Relaxed structures from a DFT study of an O vacancy in a stack of amorphous HfO2 between Ti3AlC(001) electrodes

They can include metastable forms and reference structures, such as a clean host or a free molecule. Learned potentials proposed many of the starting structures, and made any amorphous part.

A periodic cell (Al24C16Hf63O125Ti56, net moment 0.2 μB), relaxed in HSE06:
284
Lattice="11.7866 0 0 0 11.7866 0 0.6227 -0.4848 26.7096" pbc="T T T"
Ti 7.251 2.324 0.016
Al 1.494 5.127 0.006
Ti 1.852 8.119 0.017
Al 4.367 2.141 0.1
Al 10.175 2.465 0.054
Al 7.438 11.09 0.056
Al 4.582 8.012 0.177
Al 1.631 10.9 0.151
Al 7.422 5.157 0.259
Ti 0.073 6.688 1.815
Ti 8.977 9.599 1.756
Ti 5.94 0.755 1.936
Ti 8.93 0.823 1.942
Ti 0.074 3.74 1.916
Ti 2.983 3.706 1.88
Ti 8.981 6.725 1.947
C 1.548 2.22 2.005
C 4.498 5.151 2.032
C 10.387 5.218 1.982
Ti 2.988 6.586 1.998
C 7.482 8.14 1.981
Ti 0.105 9.63 2.002
Ti 6.002 9.6 2.007
C 4.481 11.035 2.024
C 10.388 11.095 2.021
Ti 2.993 0.712 2.1
C 7.426 2.241 2.095
Ti 8.911 3.742 2.134
C 1.549 8.114 2.083
Ti 0.053 0.788 2.212
Ti 5.953 3.676 2.159
Ti 5.999 6.647 2.216
Ti 3.076 9.516 2.192
Al 10.418 8.156 4.045
Ti 7.561 8.296 4.042
Ti 7.457 2.091 4.135
Al 4.487 2.22 4.082
Al 10.375 2.289 4.092
Ti 1.54 2.417 4.063
Ti 4.342 5.146 4.096
Al 1.531 5.184 4.092
Al 7.523 5.186 4.079
Ti 10.552 5.258 4.082
Ti 1.489 7.96 4.114
Al 4.516 8.11 4.1
Al 1.534 11.073 4.097
Ti 4.648 11.107 4.114
Al 7.454 11.092 4.089
Ti 10.232 11.061 4.091
Ti 6.034 6.638 5.921
Ti 11.775 0.883 6.043
Ti 5.991 3.704 6.019
Ti 3.054 9.613 6.021
Ti 3.019 0.798 6.052
C 1.549 2.272 6.089
Ti 8.991 3.68 6.135
Ti 8.968 6.694 6.051
C 7.463 8.145 6.088
Ti 11.83 9.616 6.066
C 7.447 2.252 6.188
Ti 3.033 3.729 6.205
C 4.533 5.179 6.16
C 10.415 5.222 6.153
C 1.572 8.16 6.153
Ti 5.981 9.628 6.214
C 4.484 11.101 6.223
C 10.382 11.128 6.152
Ti 5.987 0.752 6.264
Ti 11.881 3.757 6.332
Ti 3.057 6.654 6.264
Ti 8.881 9.671 6.287
Ti 8.883 0.778 6.38
Ti 11.917 6.662 6.35
Al 1.432 11.206 7.83
Al 7.483 5.189 7.931
Al 4.692 7.989 7.92
Al 4.48 2.224 7.962
Al 10.395 8.155 8.036
Ti 1.605 2.131 8.124
Al 1.706 5.193 8.063
Ti 7.462 7.905 8.141
Ti 1.788 8.628 8.114
Al 10.384 2.311 8.233
Ti 4.852 5.062 8.226
Ti 10.238 5.321 8.228
Al 7.353 11.073 8.184
Ti 7.275 2.419 8.272
Ti 10.414 11.03 8.274
Ti 4.067 11.068 8.353
O 1.701 5.43 9.889
O 3.959 9.558 9.899
O 6.595 11.067 9.86
O 1.238 2.234 10.046
Hf 3.386 6.729 10.043
Hf 0.281 7.092 10.003
O 10.56 2.747 10.12
O 3.807 0.394 10.207
O 10.753 5.458 10.188
O 7.439 8.005 10.187
O 7.209 2.207 10.285
O 10.234 10.82 10.252
O 4.628 5.011 10.554
Hf 6.581 6.091 10.695
Hf 9.379 8.982 10.69
Hf 5.842 9.326 10.716
Hf 0.429 4.054 10.755
Hf 11.275 0.698 10.868
Hf 5.754 0.848 10.934
O 1.333 11.54 11.007
O 1.987 8.095 11.052
Hf 8.687 3.136 11.227
O 4.901 7.399 11.236
Hf 2.609 1.545 11.402
O 8.38 5.204 11.395
O 11.018 8.1 11.474
Hf 2.784 10.153 11.486
O 9.441 1.347 11.734
O 4.505 2.291 11.886
O 5.023 10.834 11.923
O 2.196 3.671 11.985
O 8.198 10.078 11.991
O 0.525 6.052 12.052
Hf 10.144 6.083 12.352
O 8.794 7.605 12.38
O 10.998 3.997 12.521
O 0.845 1.664 12.592
Hf 4.23 4.201 12.562
O 6.273 8.652 12.609
O 6.828 0.735 12.719
O 5.958 5.578 12.741
O 10.95 11.512 12.77
O 2.927 0.003 12.911
Hf 8.933 -0.106 12.957
O 7.705 3.28 13.046
Hf 0.929 7.815 13.019
O 1.218 9.777 12.999
O 3.744 9.05 13.141
Hf 4.887 7.422 13.423
O 3.427 5.886 13.49
Hf 0.945 -0.124 13.715
Hf 7.876 8.735 13.704
Hf 0.677 3.33 13.813
O 11 7.24 14.012
Hf 4.616 10.97 13.975
O 9.206 5.505 14.236
O 5.436 3.607 14.319
Hf 7.224 4.89 14.281
O 9.348 10.034 14.336
Hf 6.704 1.892 14.392
O 2.675 3.604 14.476
O 8.625 1.011 14.574
O 6.536 10.358 14.606
O 4.774 1.089 14.728
O 6.716 7.276 14.664
O 11.375 2.073 14.811
O 1.803 7.549 14.823
O 0.655 5.018 15.172
O 2.077 0.989 15.29
Hf 2.612 5.625 15.418
O 3.365 10.366 15.417
O 4.295 7.312 15.534
O 12.062 10.869 15.469
O 7.892 3.214 15.624
Hf 10.665 5.979 15.629
Hf 3.545 2.367 15.84
Hf 9.786 1.927 15.967
Hf 10.492 9.744 15.974
Hf 2.82 8.667 16.223
O 6.831 5.386 16.32
O 6.706 0.845 16.382
O 10.202 3.954 16.44
O 8.523 8.876 16.434
Hf 7.477 10.74 16.377
O 9.494 11.478 16.52
O 3.6 4.389 16.7
Hf 6.075 7.324 16.707
O 11.102 7.835 16.695
Hf 1.596 -0.038 17.001
O 9.255 6.238 17.067
O 6.072 9.514 17.184
Hf 8.396 4.412 17.301
O 11.458 0.984 17.421
O 2.019 6.974 17.368
O 1.433 9.7 17.377
O 2.182 2.094 17.509
O 4.807 2.327 17.598
O 3.594 -0.194 17.807
O 8.874 1.918 17.886
O 4.873 6.3 17.94
O 3.869 8.678 18.019
Hf 9.151 7.966 18.22
O 10.406 9.775 18.151
Hf 6.795 1.483 18.271
Hf 4.884 4.331 18.405
O 7.228 7.252 18.386
Hf 0.514 8.256 18.441
O 7.752 11.393 18.4
O 6.89 3.559 18.539
Hf 9.794 0.009 18.574
Hf 4.91 10.272 18.742
Hf 0.506 2.372 18.784
Hf 3.474 1.421 19.126
O 11.724 4.229 19.129
O 1.561 0.3 19.209
Hf 3.316 7.028 19.201
O 8.92 4.85 19.252
O 5.42 0.492 19.507
O 10.723 7.211 19.456
O 3.498 5.088 19.747
O 10.743 1.522 19.825
O 1.516 7.361 19.918
O 8.487 8.552 20.047
O 1.991 2.718 20.059
O 4.785 2.94 20.116
O 6.033 5.298 20.131
O 0.474 9.609 20.105
O 6.179 9.536 20.208
Hf 10.597 5.262 20.279
O 3.58 10.028 20.343
Hf 6.699 7.339 20.361
Hf 7.59 4.057 20.601
O 9.244 11.41 20.628
O 7.613 1.929 20.651
O 4.648 7.573 20.681
Hf 1.817 10.93 21.011
O 3.427 0.868 21.169
Hf 9.546 1.512 21.361
O 8.049 6.063 21.42
Hf 8 9.971 21.43
O 9.606 3.654 21.455
Hf 11.566 8.286 21.524
Hf 5.358 1.486 21.595
Hf 4.515 4.76 21.562
O 0.818 0.721 21.852
O 11.267 6.17 21.936
Hf 4.783 9.431 21.945
Hf 1.907 2.417 22.03
O 6.172 11.284 22.1
O 6.272 3.447 22.22
O 6.841 8.358 22.292
O 9.802 8.865 22.326
O 3.725 3.128 22.526
O 0.563 3.811 22.634
O 3.051 5.626 22.635
O 1.313 7.674 22.591
O 0.613 10.084 22.634
O 5.666 6.013 22.816
O 3.151 10.525 22.803
O 10.487 1.66 23.094
Hf 7.523 6.579 23.333
O 8.336 10.672 23.338
Hf 1.12 5.783 23.431
O 3.979 8.245 23.372
Hf 10.401 3.802 23.585
O 5.09 1.301 23.664
O 8.415 4.636 23.7
Hf 12.064 0.213 23.814
O 2.17 1.51 23.927
Hf 1.998 8.98 23.96
Hf 6.853 -0.103 24.225
Hf 6.843 3.515 24.296
Hf 4.16 6.438 24.289
Hf 9.681 9.277 24.362
Hf 3.63 -0.033 24.632
O 7.686 1.743 24.575
O 4.99 4.442 24.649
O 11.296 5.302 24.611
O 5.26 10.516 24.62
Hf 3.57 2.985 24.737
O 8.453 7.663 24.695
O 10.664 10.966 24.717
O 2.191 7.053 24.819
O 11.43 8.321 24.785
O 2.233 4.501 24.869
O 1.718 10.852 24.949
O 10.336 3.108 25.393
O 11.965 1.057 25.692
Ti 10.945 4.697 26.566
Ti 7.933 7.509 26.615
Al 11.257 7.802 26.56
Ti 1.819 1.554 26.678
Ti 5.403 4.725 26.683
Ti 5.188 10.331 26.653
Ti 11.192 11.004 26.689

A periodic cell (Al24C16Hf63O125Ti56, net moment 2.2 μB), relaxed in HSE06:
284
Lattice="11.7866 0 0 0 11.7866 0 0.6227 -0.4848 26.7096" pbc="T T T"
Ti 7.246 2.309 0.019
Al 10.169 2.447 0.048
Al 1.48 5.114 0.033
Ti 1.837 8.108 0.024
Al 4.329 2.102 0.102
Al 1.625 10.882 0.126
Al 7.434 11.081 0.062
Al 4.559 8 0.214
Al 7.407 5.149 0.253
Ti 11.827 6.675 1.817
Ti 8.951 9.582 1.766
Ti 5.919 0.733 1.944
Ti 0.049 3.719 1.942
Ti 2.967 3.671 1.893
Ti 8.953 6.705 1.949
Ti 8.917 0.81 1.954
C 1.521 2.202 2.019
C 4.468 5.13 2.047
C 10.358 5.196 1.961
Ti 2.962 6.564 2.035
C 7.458 8.12 1.984
Ti 0.09 9.617 1.991
Ti 5.985 9.59 2.02
C 4.459 11.017 2.014
C 10.367 11.07 2.014
Ti 2.96 0.682 2.092
C 7.405 2.22 2.103
Ti 5.914 3.643 2.123
Ti 8.879 3.726 2.129
C 1.525 8.092 2.092
Ti 11.817 0.765 2.214
Ti 5.978 6.619 2.219
Ti 3.049 9.502 2.202
Al 10.377 8.139 4.042
Ti 7.52 8.268 4.045
Ti 7.387 2.082 4.15
Al 4.461 2.187 4.107
Al 10.337 2.252 4.106
Ti 1.562 2.355 4.077
Al 1.504 5.14 4.092
Ti 4.328 5.058 4.111
Al 7.457 5.137 4.095
Ti 10.512 5.254 4.055
Ti 1.421 7.939 4.124
Al 4.484 8.085 4.098
Al 1.503 11.044 4.106
Ti 10.213 11.026 4.088
Ti 4.602 11.097 4.103
Al 7.417 11.076 4.098
Ti 5.951 6.621 5.938
Ti 8.909 6.672 6.017
Ti 3.017 9.551 6.013
Ti 2.984 0.747 6.108
Ti 11.76 0.827 6.074
C 1.512 2.229 6.1
Ti 5.929 3.663 6.144
Ti 8.931 3.651 6.145
C 10.365 5.198 6.107
C 7.401 8.128 6.09
Ti 11.8 9.584 6.097
C 10.344 11.093 6.147
C 7.388 2.216 6.208
C 4.472 5.145 6.186
Ti 2.961 6.573 6.181
C 1.526 8.12 6.182
Ti 5.95 9.62 6.242
C 4.435 11.038 6.184
Ti 5.904 0.736 6.319
Ti 3.058 3.615 6.331
Ti 11.857 3.737 6.304
Ti 8.829 9.652 6.292
Ti 8.839 0.746 6.376
Ti 11.86 6.636 6.362
Al 7.427 5.243 7.897
Al 4.55 7.936 7.939
Al 1.45 11.113 7.914
Al 10.276 8.12 8.008
Ti 1.496 2.121 8.138
Al 1.667 5.152 8.075
Ti 7.389 7.935 8.148
Al 4.401 2.03 8.19
Al 10.37 2.276 8.193
Ti 10.156 5.251 8.159
Ti 1.76 8.504 8.18
Al 7.294 11.121 8.208
Ti 7.373 2.451 8.28
Ti 4.811 5.078 8.271
Ti 4.181 10.929 8.306
Ti 10.355 10.979 8.259
O 4.052 1.121 9.905
O 1.616 5.35 9.895
Hf 11.89 6.953 9.912
O 6.663 11.229 9.92
O 10.634 5.337 10.046
O 1.281 2.32 10.056
O 10.528 2.64 10.054
O 4.126 10.045 10.105
Hf 3.36 6.645 10.172
O 7.372 8.122 10.185
O 10.155 10.812 10.227
O 7.295 2.441 10.268
O 4.69 5.002 10.552
O 1.817 8.108 10.562
Hf 6.529 6.184 10.704
Hf 9.278 8.989 10.721
Hf 11.2 0.711 10.847
Hf 12.028 3.999 10.836
O 1.302 -0.16 10.875
Hf 5.904 1.059 10.998
Hf 5.897 9.572 10.993
O 5.002 7.548 11.162
Hf 2.436 10 11.188
Hf 2.638 1.591 11.421
O 8.222 5.263 11.402
O 10.841 7.936 11.374
Hf 8.7 3.197 11.608
O 9.486 1.36 11.819
O 0.354 5.924 11.944
O 8.049 10.105 11.999
O 4.461 2.47 12.053
O 2.062 3.633 12.127
O 5.302 11.205 12.084
O 10.531 4.019 12.344
Hf 10.018 6.11 12.419
Hf 4.005 4.392 12.534
O 8.642 7.66 12.466
O 0.766 1.624 12.557
O 3.039 6.368 12.568
O 2.891 -0.08 12.708
O 7.081 1.035 12.671
O 3.579 9.172 12.748
O 10.94 11.428 12.68
O 1.051 9.565 12.803
O 6.066 8.851 12.913
Hf 8.906 -0.12 13.006
O 5.646 5.614 13.034
Hf 1.111 7.537 12.961
O 7.587 3.451 13.251
Hf 4.624 7.561 13.471
Hf 0.956 11.494 13.53
Hf 7.805 8.773 13.872
Hf 4.562 10.789 13.947
O 11.149 7.07 13.962
Hf 1.066 3.083 14.06
O 9.106 5.59 14.335
O 9.465 9.973 14.255
Hf 6.768 1.863 14.515
O 3.022 4.04 14.463
Hf 7.048 5.002 14.515
O 8.688 1.007 14.639
O 6.764 10.603 14.584
O 4.841 0.973 14.744
O 11.257 2.274 14.774
O 6.731 7.276 14.82
O 1.936 7.578 14.777
O 5.514 3.492 14.851
O 2.088 1.584 14.966
O 0.711 4.923 15.256
O 2.857 10.686 15.255
O 12.063 11.029 15.37
O 4.194 6.805 15.463
Hf 10.672 5.913 15.634
Hf 3.856 2.537 15.754
O 7.994 3.211 15.765
Hf 2.536 5.673 15.894
Hf 10.575 9.769 15.913
Hf 9.819 1.99 16.02
Hf 2.951 8.779 16.064
O 8.614 8.949 16.368
Hf 7.587 10.832 16.405
O 9.593 -0.3 16.531
O 6.791 0.905 16.486
O 6.752 5.38 16.525
O 10.247 4.019 16.56
O 11.172 7.844 16.619
Hf 5.882 7.455 16.738
Hf 1.754 -0.026 16.824
O 3.487 4.32 16.987
O 9.267 6.288 17.069
O 6.198 9.619 17.2
O 1.519 9.758 17.319
O 11.554 1.004 17.369
O 2.3 1.977 17.421
Hf 8.415 4.467 17.37
O 2.043 7.027 17.383
O 4.917 2.353 17.632
O 3.724 -0.243 17.721
O 4.074 8.608 17.824
O 8.994 1.894 18.002
O 4.839 6.291 18.017
O 10.503 9.752 18.115
Hf 9.171 8.002 18.16
O 7.201 7.37 18.335
Hf 6.932 1.491 18.371
Hf 0.545 8.337 18.384
Hf 4.974 4.335 18.488
O 7.888 11.402 18.465
Hf 9.934 0.007 18.573
Hf 0.613 2.353 18.703
O 6.993 3.554 18.657
Hf 5.008 10.285 18.716
Hf 3.56 1.394 19.059
O 11.832 4.218 19.08
O 1.686 0.257 19.151
O 8.977 4.926 19.3
Hf 3.386 7.082 19.27
O 10.784 7.227 19.391
O 5.49 0.472 19.515
O 10.907 1.508 19.823
O 3.547 5.156 19.85
O 1.549 7.44 19.895
O 2.092 2.696 19.995
O 8.562 8.54 20.038
O 4.828 2.944 20.14
O 0.5 9.66 20.077
O 6.102 5.31 20.176
Hf 10.716 5.286 20.212
O 6.259 9.552 20.207
Hf 6.785 7.354 20.333
O 3.629 9.954 20.269
O 9.366 11.409 20.646
O 7.696 1.926 20.708
Hf 7.682 4.074 20.665
O 4.735 7.598 20.702
Hf 1.891 10.936 20.952
O 3.484 0.849 21.137
Hf 9.662 1.52 21.327
O 9.708 3.662 21.435
O 8.1 6.088 21.447
Hf 8.08 9.981 21.403
Hf 11.646 8.298 21.485
Hf 5.395 1.479 21.596
Hf 4.571 4.759 21.605
O 0.875 0.702 21.828
O 11.355 6.178 21.888
Hf 4.864 9.438 21.927
Hf 1.953 2.403 21.968
O 6.215 11.277 22.096
O 6.307 3.445 22.238
O 6.903 8.366 22.284
O 9.871 8.863 22.308
O 3.746 3.121 22.536
O 0.63 3.806 22.615
O 1.374 7.674 22.583
O 0.691 10.071 22.616
O 3.108 5.625 22.687
O 3.231 10.52 22.759
O 5.716 6.006 22.873
O 10.55 1.646 23.086
Hf 7.566 6.589 23.332
O 8.372 10.662 23.33
Hf 1.153 5.786 23.426
O 4.058 8.247 23.372
Hf 10.453 3.788 23.564
O 5.127 1.278 23.65
O 8.455 4.615 23.671
Hf 12.123 0.192 23.792
O 2.2 1.504 23.897
Hf 2.102 8.986 23.915
Hf 6.888 -0.114 24.213
Hf 6.876 3.534 24.305
Hf 4.204 6.451 24.317
Hf 9.72 9.255 24.333
Hf 3.682 -0.019 24.619
O 7.682 1.745 24.603
O 11.316 5.295 24.584
O 5.294 10.507 24.62
Hf 3.541 2.995 24.737
O 5 4.413 24.676
O 8.458 7.683 24.715
O 10.725 10.929 24.696
O 2.233 7.065 24.814
O 11.403 8.253 24.797
O 2.213 4.494 24.898
O 1.79 10.844 24.919
O 10.367 3.095 25.379
O 11.977 1.026 25.692
Ti 10.938 4.678 26.557
Ti 7.907 7.49 26.616
Al 11.231 7.766 26.562
Ti 5.196 10.313 26.648
Ti 1.806 1.542 26.694
Ti 5.385 4.743 26.702
Ti 11.16 10.997 26.682
